Relaxed structures: YZr on amorphous ZrO2

The learned potential PET-MAD made the oxide and the electrode by melting and quenching. DFT then relaxed the atoms toward forces of 0.1 eV/Å.

A periodic stack of oxide and electrode (O84Y22Zr63), relaxed in r2SCAN:
169
Lattice="10.5 0 0 0 10.5 0 0 0 25.3246" pbc="T T T"
Zr 6.774 8.327 0.28
Zr 8.069 1.602 0.356
Zr 4.136 10.433 0.384
O 0.233 5.191 0.458
Zr 3.578 3.376 0.58
O 7.282 3.583 0.909
O 7.44 10.177 0.88
O 1.749 2.583 0.974
O 5.883 6.548 1.093
Zr 9.904 6.779 1.082
O 9.714 2.606 1.213
O 2.237 10.269 1.247
O 4.949 8.893 1.515
O 2.39 7.468 1.593
O 4.713 1.458 1.69
O 10.333 10.474 1.826
O 3.859 4.893 1.954
O 8.119 7.979 2.054
O 8.772 5.455 2.335
Zr 4.224 7.083 2.308
O 7.749 1.465 2.566
Zr 0.812 1.814 2.576
Zr 1.598 8.932 2.714
Zr 8.464 9.867 2.666
Zr 8.209 3.521 2.799
O 10.457 7.649 3.062
O 2.586 2.807 3.393
Zr 5.731 1.064 3.506
O 10.062 2.997 3.712
O 6.133 3.249 3.653
O 6.666 9.817 3.743
O 3.183 8.394 3.847
Zr 4.034 4.264 3.933
O 1.438 0.285 4.006
Zr 8.893 6.554 4.03
O 4.897 6.175 4.084
O 9.179 10.247 4.581
O 4.159 0.396 4.715
O 8.167 4.594 4.678
Zr 2.696 1.839 5.219
O 7.686 7.58 5.279
O 2.568 4.694 5.416
O 6.63 1.222 5.54
O 10.218 5.928 5.474
O 4.56 2.908 5.605
Zr 10.026 3.757 5.683
Zr 6.697 3.321 5.785
Zr 3.382 9.122 5.787
Zr 7.501 9.755 5.825
O 0.698 2 5.928
Zr 0.282 10.407 5.855
Zr 5.721 6.981 6.122
O 1.323 8.524 6.055
Zr 1.643 6.427 6.243
O 5.429 9.131 6.431
O 3.647 7.065 6.539
O 8.519 2.912 6.63
O 2.474 0.24 6.747
O 5.994 5.024 6.73
O 9.414 9.323 7.012
Y 4.961 0.932 7.133
Y 3.874 4.227 7.293
Y 8.785 7.236 7.494
O 0.283 3.985 7.574
Y 1.452 2.069 8.229
Y 1.037 8.899 8.525
Zr 6.173 8.722 8.65
Zr 8.527 10.337 8.746
Y 8.831 3.104 8.813
Zr 3.461 6.947 8.85
Zr 6.348 5.619 8.963
Zr 0.736 5.438 9.055
Zr 6.154 2.075 10.225
Y 3.653 10.444 10.443
Y 3.477 3.998 10.518
Zr 8.513 7.959 10.659
Y 0.009 0.397 11.148
Zr 8.864 5.196 11.208
Zr 0.605 3.659 11.53
Zr 1.111 7.018 11.514
Y 5.184 7.546 11.614
Zr 7.209 10.179 11.603
Zr 6.067 4.508 11.867
Zr 8.091 2.612 12.868
Zr 5.236 0.91 13.042
Zr 2.61 2.327 13.027
Zr 2.259 9.386 13.209
Y 3.244 5.62 13.67
Y 9.736 8.459 13.846
Y 7.249 6.055 14.146
Zr 0.183 1.316 14.198
Y 10.418 4.944 14.407
Zr 5.147 3.306 14.538
Y 5.123 8.528 14.87
Y 7.603 0.087 15.283
Zr 3.073 0.468 15.294
Y 1.99 7.398 16.224
Y 1.916 3.096 16.498
Y 8.347 3.074 16.839
Y 0.205 10.281 16.785
Zr 8.416 7.594 16.97
Y 5.272 5.464 17.246
Y 5.248 1.537 17.282
O 6.391 3.63 17.886
Zr 5.54 8.595 18.015
O 1.671 6.778 18.282
Zr 7.978 0.075 18.517
O 9.265 6.412 18.619
O 1.591 3.155 18.826
O 7.645 8.528 18.813
Zr 0.368 5.204 18.864
O 5.913 0.097 18.951
O 10.2 10.485 18.959
O 8.168 2.13 19.107
O 4.209 5.157 19.193
Zr 10.295 2.211 19.388
O 4.019 8.821 19.393
O 4.642 2.23 19.467
Zr 3.151 6.971 19.589
Zr 6.531 3.267 19.893
Zr 3.203 3.62 20.03
Zr 8.142 7.03 20.191
Zr 4.333 0.14 20.291
O 9.865 4.011 20.361
O 1.888 5.301 20.482
O 7.217 5.08 20.551
O 1.804 8.293 20.785
Zr 0.406 9.821 20.767
O 2.269 0.479 20.947
O 6.323 7.509 21.125
O 9.374 8.497 21.13
O 9.935 1.137 21.342
O 5.028 3.962 21.488
O 7.087 10.371 21.567
O 7.427 2.56 21.709
O 2.504 3.152 21.917
O 4.253 9.249 21.924
O 4.642 1.333 22.012
Zr 5.706 5.854 22.098
O 8.877 6.261 22.118
O 3.66 6.508 22.095
Zr 8.844 4.197 22.175
Zr 2.525 8.352 22.645
Zr 6.155 8.975 22.606
Zr 8.416 0.915 22.662
Zr 2.023 5.118 22.652
Zr 2.675 1.335 22.808
O 0.539 9.448 22.884
O 0.203 4.412 22.981
Zr 5.599 2.726 23.159
O 6.985 4.586 23.214
O 1.185 6.902 23.208
Zr 9.636 7.807 23.21
O 7.969 8.879 23.682
O 5.982 6.999 23.768
O 9.001 2.889 23.883
O 1.108 1.583 24.007
O 6.83 1.452 24.074
O 2.697 9.903 24.088
O 2.407 4.221 24.449
O 5.457 9.529 24.447
O 9.336 0.469 24.515
O 3.995 1.785 24.458
O 5.044 4.153 24.633
Zr 0.343 3.417 24.863
O 8.35 6.629 25.021
Zr 0.69 10.259 24.994
Zr 6.762 5.227 25.187
O 10.453 8.348 25.2

A periodic stack of oxide and electrode (O84Y22Zr63), relaxed in r2SCAN:
169
Lattice="10.5 0 0 0 10.5 0 0 0 25.1374" pbc="T T T"
O 0.948 0.95 0.101
Zr 8.124 3.035 0.221
Zr 2.236 5.779 0.201
Zr 2.406 2.385 0.361
O 6.357 2.013 0.668
O 6.533 4.605 0.733
O 5.358 7.199 0.65
O 8.856 1.044 0.918
O 2.772 7.546 1.156
O 7.256 9.281 1.226
O 2.855 4.171 1.376
O 4.051 1.629 1.522
O 8.316 6.816 1.514
Zr 5.057 3.676 1.697
Zr 6.036 0.296 1.815
O 9.907 9.243 1.766
O 9.036 3.496 2.055
O 1.026 5.85 2.095
O 4.461 9.506 2.082
Zr 10.471 0.854 2.154
O 1.53 2.235 2.355
Zr 9.488 5.461 2.513
O 1.662 10.079 2.521
Zr 4.63 7.298 2.611
Zr 1.138 8.105 2.634
O 4.421 5.358 2.8
Zr 8.159 8.431 2.915
O 6.349 2.911 3.136
Zr 3.12 0.825 3.235
Zr 2.09 4.268 3.357
O 7.237 10.353 3.436
O 9.969 7.322 3.577
O 6.38 7.391 3.554
O 3.628 2.948 3.769
O 2.897 7.758 3.779
O 9.79 1.407 3.978
O 0.17 4.217 4.015
O 8.209 5.11 4.075
Zr 8.545 3.034 4.244
O 4.769 0.642 4.487
Zr 5.324 2.755 4.936
O 2.011 0.918 4.954
O 8.062 8.517 4.987
O 2.357 5.261 5.134
O 7.168 1.927 5.413
Zr 6.938 6.344 5.395
Zr 7.148 10.367 5.505
O 5.95 4.545 5.571
Zr 2.867 7.182 5.743
O 4.903 6.886 6.021
Zr 0.307 1.11 6.09
O 9.442 3.124 6.134
Y 0.262 5.036 6.135
Zr 9.741 8.394 6.208
Zr 3.518 0.457 6.377
O 8.891 6.348 6.401
O 8.938 0.023 6.492
O 0.985 7.294 6.528
O 4.273 2.504 6.829
O 3.313 8.947 6.761
O 5.713 10.423 6.992
Y 4.627 4.803 7.421
Y 5.316 8.304 7.781
Y 8.762 3.113 8.284
Y 1.733 8.988 8.349
Zr 8.107 6.641 8.378
Zr 5.645 1.683 8.498
Zr 2.546 2.175 8.454
Y 8.483 10.117 8.711
Y 1.202 4.715 9.639
Zr 6.416 4.524 10.038
Y 10.155 8.032 10.585
Y 3.651 6.581 10.727
Y 4.139 0.043 10.851
Zr 7.111 1.613 10.974
Zr 4.211 3.071 11.045
Zr 8.979 5.253 11.009
Y 6.788 8.04 10.985
Y 0.606 1.352 11.141
Zr 2.192 8.993 12.507
Zr 0.78 6.386 12.71
Y 8.695 10.155 12.912
Zr 8.972 3.122 13.035
Y 6.141 4.826 13.112
Zr 1.956 3.573 13.255
Zr 8.511 6.963 13.735
Zr 6.049 1.558 13.772
Y 5.449 8.864 13.8
Zr 3.044 0.901 14.039
Zr 3.094 6.163 14.53
Zr 0.206 1.504 14.695
Zr 0.306 8.506 14.96
Zr 10.477 4.931 15.117
Zr 4.545 3.592 15.4
Zr 3.06 8.896 15.585
Y 7.851 3.16 16.165
Y 6.247 6.401 16.153
Y 8.044 9.773 16.253
Y 1.904 3.371 17.138
Zr 1.149 10.431 17.148
Y 4.381 0.815 17.372
Y 3.23 6.752 17.812
Y 9.946 6.839 17.941
O 5.5 6.46 18.231
O 7.629 2.898 18.318
O 7.626 9.951 18.39
Zr 5.209 4.295 18.535
O 3.115 4.685 18.816
O 0.587 3.309 19.008
Zr 6.032 8.402 18.997
O 1.434 6.862 19.167
O 0.725 10.27 19.205
Zr 6.984 1.197 19.292
O 5.115 2.379 19.368
O 8.307 7.706 19.379
O 5.25 10.397 19.414
Zr 9.333 9.615 19.744
O 9.262 1.334 19.758
Zr 8.908 3.623 19.777
O 9.755 5.511 19.783
O 4.058 7.917 19.857
Zr 1.396 4.934 19.975
O 6.936 4.935 20.006
Zr 2.063 8.79 20.016
Zr 0.932 1.611 20.291
Zr 4.07 1.286 20.808
O 7.343 2.43 20.939
Zr 8.107 6.437 21.017
O 0.128 8.518 20.96
O 2.461 2.815 21.086
O 6.38 7.834 21.106
O 7.835 10.21 21.1
O 2.446 0.052 21.244
O 10.252 3.078 21.381
O 4.395 5.075 21.365
O 2.462 7.657 21.73
O 8.434 4.485 21.836
Zr 4.398 7.037 21.8
Zr 6.327 4.087 21.881
O 0.054 0.66 22.038
O 1.385 5.195 21.967
O 5.335 0.386 22.231
Zr 8.745 1.61 22.245
O 4.729 2.771 22.187
O 9.514 6.581 22.431
Zr 6.651 9.385 22.623
Zr 3.129 4.029 22.751
Zr 0.717 7.612 22.81
O 6.509 5.863 22.913
Zr 10.122 4.568 23.142
O 4.972 8.298 23.247
Zr 1.466 0.138 23.431
O 6.962 2.846 23.467
O 7.876 0.304 23.631
O 3.414 5.94 23.702
O 3.076 1.352 23.77
O 10.376 9.173 23.828
O 9.517 2.672 23.863
Zr 5.284 1.687 23.96
O 7.691 8.196 24.007
O 2.392 8.958 23.978
O 1.572 3.837 24.216
O 0.608 6.281 24.374
O 4.243 3.381 24.64
O 8.759 4.97 24.696
Zr 7.138 6.329 24.881
O 5.35 10.325 24.877
Zr 4.115 8.73 25.032
Zr 8.812 9.647 25.049

A periodic stack of oxide and electrode (O84Y22Zr63), relaxed in r2SCAN:
169
Lattice="10.5 0 0 0 10.5 0 0 0 25.2333" pbc="T T T"
O 4.769 2.387 0.031
O 2.792 0.387 0.352
Zr 3.777 7.229 0.43
Zr 8.926 9.067 0.465
Zr 10.02 4.069 0.62
Zr 7.119 5.703 0.557
O 4.967 8.905 0.633
O 8.735 2.269 0.731
O 1.335 2.671 0.819
O 2.046 8.169 0.981
Zr 6.662 2.26 1.118
O 0.178 10.466 1.114
O 0.95 5.209 1.214
O 5.276 6.198 1.375
O 7.415 7.749 1.437
O 5.572 0.68 1.703
O 9.98 7.867 1.723
O 8.081 10.218 1.823
O 3.455 3.883 1.921
O 6.451 4.158 1.912
O 8.717 5.301 1.945
Zr 2.027 9.89 2.069
Zr 6.128 9.291 2.437
Zr 9.53 1.185 2.466
Zr 1.098 6.739 2.486
O 3.215 6.682 2.619
O 10.05 3.202 2.782
Zr 1.805 3.119 2.944
Zr 4.677 5.089 2.987
O 7.607 2.055 3.126
Zr 8.539 7.332 3.24
O 3.808 9.872 3.215
O 1.173 1.08 3.27
Zr 7.992 4.038 3.514
O 1.674 8.589 3.62
O 1.577 4.892 3.801
O 5.414 7.772 3.801
O 10.368 6.772 4.124
O 3.422 2.497 4.241
O 5.868 3.986 4.297
O 7.577 5.881 4.293
O 6.216 10.459 4.307
O 9.308 0.494 4.361
Zr 3.464 7.825 4.431
Zr 4.201 0.701 4.749
O 3.905 5.6 4.944
O 8.503 8.009 5.306
Zr 0.588 0.922 5.434
Zr 7.701 1.358 5.399
Zr 6.57 8.725 5.382
O 8.323 3.437 5.469
O 0.985 2.997 5.726
Zr 1.663 5.12 5.795
O 4.325 9.154 5.886
O 5.517 1.791 6.01
Zr 4.851 3.857 6.011
O 2.022 7.272 5.994
Zr 10.358 7.717 6.049
O 2.625 0.598 6.128
Zr 7.846 5.858 6.441
O 10.168 5.598 6.547
O 0.4 9.638 6.513
O 7.475 10.174 6.774
O 6.496 7.375 6.985
O 3.073 4.33 7.074
Y 9.758 3.294 7.226
O 6.125 4.833 7.2
Y 2.545 9.114 7.433
Y 2.424 2.212 7.724
Y 5.742 0.614 8.023
Y 9.59 0.218 8.082
Y 5.162 6.687 8.642
Zr 7.615 8.451 8.631
Y 9.791 6.174 8.979
Y 6.795 3.787 9.11
Y 2.345 4.972 9.331
Zr 4.276 2.249 10.586
Zr 5.579 9.333 10.678
Zr 2.721 10.475 10.724
Zr 0.991 2.461 10.759
Zr 2.755 7.739 10.756
Y 7.84 1.034 10.918
Y 10.162 8.92 11.021
Zr 9.115 3.96 11.531
Y 7.265 6.766 11.48
Zr 3.89 5.024 12.108
Zr 0.818 5.994 12.079
Zr 6.323 3.535 12.394
Zr 4.692 8.137 13.225
Zr 2.682 1.714 13.417
Zr 2.041 9.302 13.48
Y 10.069 0.748 13.631
Y 5.654 0.64 13.666
Y 0.94 3.991 14.117
Zr 8.809 5.733 14.109
Zr 7.532 8.649 14.325
Zr 7.897 2.904 14.489
Zr 5.997 5.698 14.491
Zr 10.296 8.009 14.527
Zr 2.705 6.656 14.62
Zr 4.223 3.602 15.038
Y 4.827 9.154 16.406
Y 8.388 0.352 16.768
Y 1.254 9.506 16.864
Zr 4.556 5.982 17.12
Y 7.968 6.938 17.237
Y 1.306 2.521 17.251
Y 6.749 3.72 17.327
Y 1.129 6.135 17.33
O 3.169 9.964 17.699
O 0.048 0.725 17.877
O 0.35 4.26 18.107
O 7.942 5.105 18.62
O 1.412 7.945 18.637
O 2.857 2.34 18.751
O 8.075 0.095 18.922
Zr 4.048 0.702 19.117
O 3.975 6.082 19.248
Zr 3.566 8.146 19.221
O 8.308 2.597 19.343
O 7.599 7.55 19.297
Zr 6.584 9.293 19.448
Zr 3.908 3.93 19.453
Zr 9.502 4.297 19.6
Zr 9.707 0.949 19.805
Zr 6.121 6.176 19.906
O 0.374 2.538 20.313
O 10.177 6.127 20.258
O 5.659 0.482 20.4
Zr 6.626 2.191 20.45
O 3.032 9.977 20.428
Zr 0.566 7.826 20.497
O 5.826 4.143 20.58
O 5.196 8.165 20.633
O 10.216 9.658 20.61
O 2.589 4.302 21.124
O 2.387 7.528 21.319
O 7.337 9.08 21.563
O 9.421 4.1 21.744
O 8.711 1.046 21.769
O 4.959 6.136 21.866
O 7.48 6.134 21.926
Zr 0.971 3.416 22.097
Zr 3.09 9.31 22.338
O 6.746 2.66 22.403
O 10.175 7.807 22.425
Zr 9.021 9.534 22.438
Zr 3.061 5.819 22.679
Zr 9.421 5.935 22.682
Zr 6.089 7.864 22.67
Zr 6.082 4.584 22.808
O 0.984 5.287 22.901
O 4.863 9.863 23.149
O 1.556 10.217 23.141
O 4.221 4.13 23.28
O 2.164 2.429 23.512
O 3.663 7.678 23.57
Zr 8.236 2.012 23.651
O 10.205 2.763 23.919
O 7.97 8.449 23.969
O 6.111 6.349 24.148
O 9.475 0.139 24.153
O 6.831 0.941 24.632
Zr 0.949 1.027 24.573
O 7.139 3.828 24.602
O 9.101 5.556 24.616
O 2.997 5.544 24.798
Zr 4.817 0.288 25.002
Zr 3.166 3.504 25.046
